Relaxed structures from a DFT study of EtI adsorbed on Mo(110), with half a layer of O in threefold hollows (2×1)

They can include metastable forms and reference structures, such as a clean host or a free molecule. Learned potentials proposed many of the starting structures, and made any amorphous part.

A slab (C2H5IMo64O8), relaxed in r2SCAN+rVV10 with the first 32 atoms held:
80
Lattice="10.8912 0 0 -3.6304 10.2683 0 0 0 29" pbc="T T F"
Mo 0.908 1.284 5
Mo 3.63 1.284 5
Mo 6.353 1.284 5
Mo 9.076 1.284 5
Mo 0 3.851 5
Mo 2.723 3.851 5
Mo 5.446 3.851 5
Mo 8.168 3.851 5
Mo -0.908 6.418 5
Mo 1.815 6.418 5
Mo 4.538 6.418 5
Mo 7.261 6.418 5
Mo -1.815 8.985 5
Mo 0.908 8.985 5
Mo 3.63 8.985 5
Mo 6.353 8.985 5
Mo 0 0 7.223
Mo 2.723 0 7.223
Mo 5.446 0 7.223
Mo 8.168 0 7.223
Mo -0.908 2.567 7.223
Mo 1.815 2.567 7.223
Mo 4.538 2.567 7.223
Mo 7.261 2.567 7.223
Mo -1.815 5.134 7.223
Mo 0.908 5.134 7.223
Mo 3.63 5.134 7.223
Mo 6.353 5.134 7.223
Mo -2.723 7.701 7.223
Mo 0 7.701 7.223
Mo 2.723 7.701 7.223
Mo 5.446 7.701 7.223
Mo 3.612 1.297 9.429
Mo 9.051 1.296 9.424
Mo 2.708 3.871 9.447
Mo 8.149 3.863 9.425
Mo 1.806 6.421 9.448
Mo 7.244 6.432 9.423
Mo 0.887 9.001 9.423
Mo 6.338 9.009 9.421
Mo 0.905 1.293 9.479
Mo 6.343 1.292 9.487
Mo -0.006 3.857 9.482
Mo 5.428 3.87 9.495
Mo -0.907 6.421 9.482
Mo 4.541 6.428 9.484
Mo -1.821 8.992 9.481
Mo 3.623 8.993 9.477
Mo 5.334 0.078 11.635
Mo 10.778 0.081 11.627
Mo 4.428 2.641 11.634
Mo 9.858 2.632 11.616
Mo 8.955 5.219 11.625
Mo 2.615 7.8 11.603
Mo 8.068 7.782 11.621
Mo 1.814 2.524 11.685
Mo 7.27 2.531 11.698
Mo 0.919 5.114 11.725
Mo 6.377 5.104 11.691
Mo 3.519 5.185 11.729
Mo 0.013 7.672 11.689
Mo 5.469 7.674 11.673
Mo -0.889 10.237 11.695
Mo 4.552 10.239 11.695
O 1.304 0.903 12.813
O 6.742 0.904 12.823
O 0.356 3.432 12.808
O 5.846 3.478 12.822
O -0.527 6.054 12.816
O 5.037 6.092 12.841
O -1.415 8.616 12.814
O 4.044 8.605 12.813
H 1.66 8.115 14.431
I 2.501 4.997 14.49
H 3.994 7.172 14.753
C 3.16 6.889 15.39
C 2.046 7.896 15.431
H 2.443 8.835 15.83
H 1.214 7.573 16.056
H 3.507 6.568 16.369

A slab (C2H5IMo64O8), relaxed in r2SCAN+rVV10 with the first 32 atoms held:
80
Lattice="10.8912 0 0 -3.6304 10.2683 0 0 0 29" pbc="T T F"
Mo 0.908 1.284 5
Mo 3.63 1.284 5
Mo 6.353 1.284 5
Mo 9.076 1.284 5
Mo 0 3.851 5
Mo 2.723 3.851 5
Mo 5.446 3.851 5
Mo 8.168 3.851 5
Mo -0.908 6.418 5
Mo 1.815 6.418 5
Mo 4.538 6.418 5
Mo 7.261 6.418 5
Mo -1.815 8.985 5
Mo 0.908 8.985 5
Mo 3.63 8.985 5
Mo 6.353 8.985 5
Mo 0 0 7.223
Mo 2.723 0 7.223
Mo 5.446 0 7.223
Mo 8.168 0 7.223
Mo -0.908 2.567 7.223
Mo 1.815 2.567 7.223
Mo 4.538 2.567 7.223
Mo 7.261 2.567 7.223
Mo -1.815 5.134 7.223
Mo 0.908 5.134 7.223
Mo 3.63 5.134 7.223
Mo 6.353 5.134 7.223
Mo -2.723 7.701 7.223
Mo 0 7.701 7.223
Mo 2.723 7.701 7.223
Mo 5.446 7.701 7.223
Mo 3.613 1.298 9.43
Mo 9.052 1.293 9.422
Mo 2.704 3.875 9.45
Mo 8.149 3.86 9.418
Mo 7.245 6.432 9.422
Mo 0.888 9 9.425
Mo 6.337 9.01 9.423
Mo 0.906 1.294 9.479
Mo 6.344 1.291 9.486
Mo -0.01 3.857 9.475
Mo 5.429 3.868 9.492
Mo -0.905 6.419 9.482
Mo 1.803 6.422 9.455
Mo 4.54 6.43 9.485
Mo -1.821 8.993 9.481
Mo 3.623 8.994 9.479
Mo 5.335 0.079 11.64
Mo 10.781 0.08 11.632
Mo 4.431 2.645 11.634
Mo 9.858 2.639 11.606
Mo 8.963 5.215 11.619
Mo 2.616 7.808 11.615
Mo 8.069 7.787 11.617
Mo 1.812 2.53 11.679
Mo 7.273 2.529 11.694
Mo 6.386 5.101 11.684
Mo 3.531 5.194 11.716
Mo 0.012 7.678 11.695
Mo 5.47 7.672 11.678
Mo -0.89 10.242 11.693
Mo 4.553 10.236 11.698
Mo 0.925 5.119 11.756
O 1.311 0.912 12.819
O 6.744 0.906 12.822
O 0.351 3.42 12.815
O 5.854 3.477 12.819
O -0.556 6.061 12.817
O 5.053 6.078 12.829
O -1.417 8.623 12.813
O 4.047 8.606 12.816
H 3.595 2.4 14.38
I 2.369 5.443 14.393
H 1.217 3.088 14.884
C 3.299 2.652 15.403
C 2.063 3.502 15.428
H 3.077 1.707 15.91
H 4.146 3.125 15.898
H 1.769 3.838 16.419

A slab (C2H5IMo64O8), relaxed in r2SCAN+rVV10 with the first 32 atoms held:
80
Lattice="10.8912 0 0 -3.6304 10.2683 0 0 0 29" pbc="T T F"
Mo 0.908 1.284 5
Mo 3.63 1.284 5
Mo 6.353 1.284 5
Mo 9.076 1.284 5
Mo 0 3.851 5
Mo 2.723 3.851 5
Mo 5.446 3.851 5
Mo 8.168 3.851 5
Mo -0.908 6.418 5
Mo 1.815 6.418 5
Mo 4.538 6.418 5
Mo 7.261 6.418 5
Mo -1.815 8.985 5
Mo 0.908 8.985 5
Mo 3.63 8.985 5
Mo 6.353 8.985 5
Mo 0 0 7.223
Mo 2.723 0 7.223
Mo 5.446 0 7.223
Mo 8.168 0 7.223
Mo -0.908 2.567 7.223
Mo 1.815 2.567 7.223
Mo 4.538 2.567 7.223
Mo 7.261 2.567 7.223
Mo -1.815 5.134 7.223
Mo 0.908 5.134 7.223
Mo 3.63 5.134 7.223
Mo 6.353 5.134 7.223
Mo -2.723 7.701 7.223
Mo 0 7.701 7.223
Mo 2.723 7.701 7.223
Mo 5.446 7.701 7.223
Mo 3.613 1.298 9.43
Mo 9.052 1.293 9.422
Mo 2.704 3.875 9.45
Mo 8.149 3.86 9.418
Mo 7.245 6.432 9.422
Mo 0.888 9 9.425
Mo 6.337 9.01 9.423
Mo 0.906 1.294 9.479
Mo 6.344 1.291 9.486
Mo -0.009 3.857 9.476
Mo 5.429 3.868 9.492
Mo -0.905 6.419 9.482
Mo 1.803 6.422 9.455
Mo 4.54 6.43 9.485
Mo -1.821 8.993 9.481
Mo 3.623 8.994 9.479
Mo 5.335 0.079 11.639
Mo 10.781 0.081 11.632
Mo 4.431 2.645 11.633
Mo 9.858 2.638 11.606
Mo 8.963 5.215 11.619
Mo 2.616 7.807 11.616
Mo 8.069 7.787 11.617
Mo 1.812 2.529 11.679
Mo 7.274 2.529 11.693
Mo 6.386 5.101 11.684
Mo 3.531 5.194 11.716
Mo 0.012 7.678 11.696
Mo 5.47 7.672 11.678
Mo -0.89 10.242 11.693
Mo 4.553 10.236 11.698
Mo 0.925 5.119 11.756
O 1.311 0.911 12.819
O 6.744 0.906 12.822
O 0.351 3.42 12.814
O 5.855 3.477 12.819
O -0.556 6.061 12.817
O 5.053 6.078 12.829
O -1.416 8.623 12.813
O 4.047 8.605 12.816
H 3.619 2.401 14.37
I 2.371 5.436 14.394
H 1.238 3.069 14.875
C 3.322 2.648 15.394
C 2.08 3.489 15.421
H 3.108 1.7 15.899
H 4.167 3.126 15.889
H 1.781 3.817 16.414

A slab (C2H5IMo64O8), relaxed in r2SCAN+rVV10 with the first 32 atoms held:
80
Lattice="10.8912 0 0 -3.6304 10.2683 0 0 0 29" pbc="T T F"
Mo 0.908 1.284 5
Mo 3.63 1.284 5
Mo 6.353 1.284 5
Mo 9.076 1.284 5
Mo 0 3.851 5
Mo 2.723 3.851 5
Mo 5.446 3.851 5
Mo 8.168 3.851 5
Mo -0.908 6.418 5
Mo 1.815 6.418 5
Mo 4.538 6.418 5
Mo 7.261 6.418 5
Mo -1.815 8.985 5
Mo 0.908 8.985 5
Mo 3.63 8.985 5
Mo 6.353 8.985 5
Mo 0 0 7.223
Mo 2.723 0 7.223
Mo 5.446 0 7.223
Mo 8.168 0 7.223
Mo -0.908 2.567 7.223
Mo 1.815 2.567 7.223
Mo 4.538 2.567 7.223
Mo 7.261 2.567 7.223
Mo -1.815 5.134 7.223
Mo 0.908 5.134 7.223
Mo 3.63 5.134 7.223
Mo 6.353 5.134 7.223
Mo -2.723 7.701 7.223
Mo 0 7.701 7.223
Mo 2.723 7.701 7.223
Mo 5.446 7.701 7.223
Mo 3.612 1.308 9.45
Mo 9.057 1.293 9.417
Mo 8.153 3.865 9.422
Mo 1.796 6.433 9.425
Mo 7.245 6.443 9.424
Mo 0.891 8.999 9.43
Mo 6.329 8.994 9.422
Mo 0.898 1.29 9.476
Mo 6.337 1.301 9.492
Mo 0.003 3.853 9.482
Mo 2.71 3.855 9.455
Mo 5.448 3.863 9.484
Mo -0.913 6.426 9.481
Mo 4.531 6.427 9.479
Mo -1.816 8.995 9.479
Mo 3.621 8.992 9.486
Mo 5.339 0.079 11.633
Mo 10.766 0.072 11.606
Mo 9.871 2.648 11.619
Mo 3.524 5.241 11.615
Mo 8.977 5.22 11.617
Mo 2.613 7.781 11.639
Mo 8.059 7.782 11.632
Mo 7.295 2.534 11.683
Mo 4.439 2.628 11.716
Mo 0.92 5.111 11.696
Mo 6.378 5.106 11.677
Mo 0.018 7.676 11.693
Mo 5.461 7.669 11.698
Mo -0.91 10.231 11.679
Mo 4.551 10.231 11.693
Mo 1.833 2.552 11.756
O 1.259 0.853 12.816
O 6.763 0.911 12.819
O 0.352 3.494 12.817
O 5.962 3.511 12.829
O 4.955 6.039 12.816
O -0.509 6.056 12.813
O -1.411 8.613 12.819
O 4.021 8.607 12.822
I 3.278 2.879 14.39
H 0.911 10.117 14.368
H 2.16 0.507 14.886
C 4.25 0.099 15.393
C 3.004 0.933 15.425
H 5.096 0.584 15.879
H 0.415 9.42 15.903
H 2.71 1.264 16.418

A slab (C2H5IMo64O8), relaxed in rev-vdW-DF2 with the first 32 atoms held:
80
Lattice="10.9054 0 0 -3.6351 10.2817 0 0 0 29.0377" pbc="T T F"
Mo 0.909 1.286 5.007
Mo 3.635 1.286 5.007
Mo 6.361 1.286 5.007
Mo 9.088 1.286 5.007
Mo 0 3.856 5.007
Mo 2.727 3.856 5.007
Mo 5.453 3.856 5.007
Mo 8.179 3.856 5.007
Mo -0.909 6.426 5.007
Mo 1.817 6.426 5.007
Mo 4.544 6.426 5.007
Mo 7.27 6.426 5.007
Mo -1.817 8.997 5.007
Mo 0.909 8.997 5.007
Mo 3.635 8.997 5.007
Mo 6.361 8.997 5.007
Mo 0 0 7.232
Mo 2.727 0 7.232
Mo 5.453 0 7.232
Mo 8.179 0 7.232
Mo -0.909 2.57 7.232
Mo 1.817 2.57 7.232
Mo 4.544 2.57 7.232
Mo 7.27 2.57 7.232
Mo -1.817 5.141 7.232
Mo 0.909 5.141 7.232
Mo 3.635 5.141 7.232
Mo 6.361 5.141 7.232
Mo -2.727 7.711 7.232
Mo 0 7.711 7.232
Mo 2.727 7.711 7.232
Mo 5.453 7.711 7.232
Mo 3.615 1.3 9.441
Mo 9.062 1.299 9.434
Mo 8.158 3.868 9.435
Mo 7.252 6.441 9.434
Mo 0.887 9.014 9.434
Mo 6.344 9.022 9.432
Mo 0.905 1.295 9.49
Mo 6.349 1.294 9.499
Mo -0.007 3.863 9.495
Mo 2.71 3.877 9.458
Mo 5.434 3.875 9.507
Mo -0.91 6.429 9.494
Mo 1.807 6.43 9.459
Mo 4.545 6.436 9.495
Mo -1.825 9.004 9.494
Mo 3.627 9.006 9.488
Mo 10.789 0.087 11.642
Mo 9.866 2.641 11.63
Mo 8.962 5.232 11.64
Mo 2.616 7.815 11.618
Mo 8.075 7.801 11.636
Mo 5.337 0.086 11.651
Mo 1.808 2.535 11.696
Mo 7.271 2.541 11.708
Mo 4.43 2.652 11.65
Mo 0.908 5.126 11.734
Mo 6.377 5.117 11.701
Mo 3.519 5.202 11.742
Mo 0.007 7.688 11.701
Mo 5.468 7.692 11.683
Mo -0.898 10.258 11.705
Mo 4.548 10.259 11.704
O 1.309 0.908 12.838
O 6.755 0.909 12.847
O 0.356 3.441 12.831
O 5.857 3.486 12.846
O -0.529 6.065 12.841
O -1.412 8.63 12.839
O 4.052 8.62 12.836
O 5.047 6.105 12.863
I 2.51 4.99 14.5
H 1.591 8.114 14.473
H 3.954 7.216 14.809
C 3.115 6.901 15.437
C 1.97 7.881 15.482
H 2.338 8.828 15.911
H 1.131 7.521 16.092
H 3.464 6.573 16.423

A slab (C2H5IMo64O8), relaxed in vdW-DF2 with the first 32 atoms held:
80
Lattice="11.1831 0 0 -3.7277 10.5435 0 0 0 29.7772" pbc="T T F"
Mo 0.932 1.318 5.134
Mo 3.727 1.318 5.134
Mo 6.523 1.318 5.134
Mo 9.319 1.318 5.134
Mo 0 3.954 5.134
Mo 2.796 3.954 5.134
Mo 5.592 3.954 5.134
Mo 8.387 3.954 5.134
Mo -0.932 6.59 5.134
Mo 1.864 6.59 5.134
Mo 4.66 6.59 5.134
Mo 7.456 6.59 5.134
Mo -1.864 9.226 5.134
Mo 0.932 9.226 5.134
Mo 3.727 9.226 5.134
Mo 6.523 9.226 5.134
Mo 0 0 7.417
Mo 2.796 0 7.417
Mo 5.592 0 7.417
Mo 8.387 0 7.417
Mo -0.932 2.636 7.417
Mo 1.864 2.636 7.417
Mo 4.66 2.636 7.417
Mo 7.456 2.636 7.417
Mo -1.864 5.272 7.417
Mo 0.932 5.272 7.417
Mo 3.727 5.272 7.417
Mo 6.523 5.272 7.417
Mo -2.796 7.907 7.417
Mo 0 7.907 7.417
Mo 2.796 7.907 7.417
Mo 5.592 7.907 7.417
Mo 0.933 1.328 9.738
Mo 3.709 1.331 9.682
Mo 6.516 1.327 9.745
Mo 9.296 1.336 9.683
Mo -0.003 3.962 9.737
Mo 2.78 3.975 9.69
Mo 5.581 3.968 9.744
Mo 8.366 3.968 9.68
Mo -0.934 6.597 9.736
Mo 1.852 6.602 9.689
Mo 4.657 6.597 9.743
Mo 7.437 6.607 9.676
Mo -1.867 9.233 9.738
Mo 0.91 9.242 9.68
Mo 3.723 9.236 9.738
Mo 6.503 9.25 9.675
Mo 11.048 0.083 11.943
Mo 4.526 2.718 11.94
Mo 10.107 2.718 11.946
Mo 9.176 5.357 11.943
Mo 2.665 8 11.933
Mo 8.26 7.998 11.936
Mo 5.462 0.079 11.953
Mo 1.882 2.588 11.996
Mo 7.482 2.595 12.017
Mo 0.941 5.232 11.994
Mo 6.554 5.234 11.997
Mo 3.573 5.326 12.016
Mo 0.031 7.869 12.011
Mo 5.625 7.875 11.992
Mo -0.9 10.503 12.012
Mo 4.688 10.506 12.015
O 1.337 0.921 13.131
O 6.924 0.924 13.144
O 0.405 3.555 13.133
O 6.004 3.567 13.144
O -0.524 6.196 13.131
O 5.131 6.233 13.137
O -1.455 8.833 13.134
O 4.143 8.828 13.136
I 2.768 4.792 15.276
H 5.421 5.247 15.411
H 4.485 7.609 15.445
C 4.694 5.564 16.152
C 4.652 7.066 16.375
H 5.623 7.378 16.779
H 4.785 4.981 17.064
H 3.882 7.348 17.094
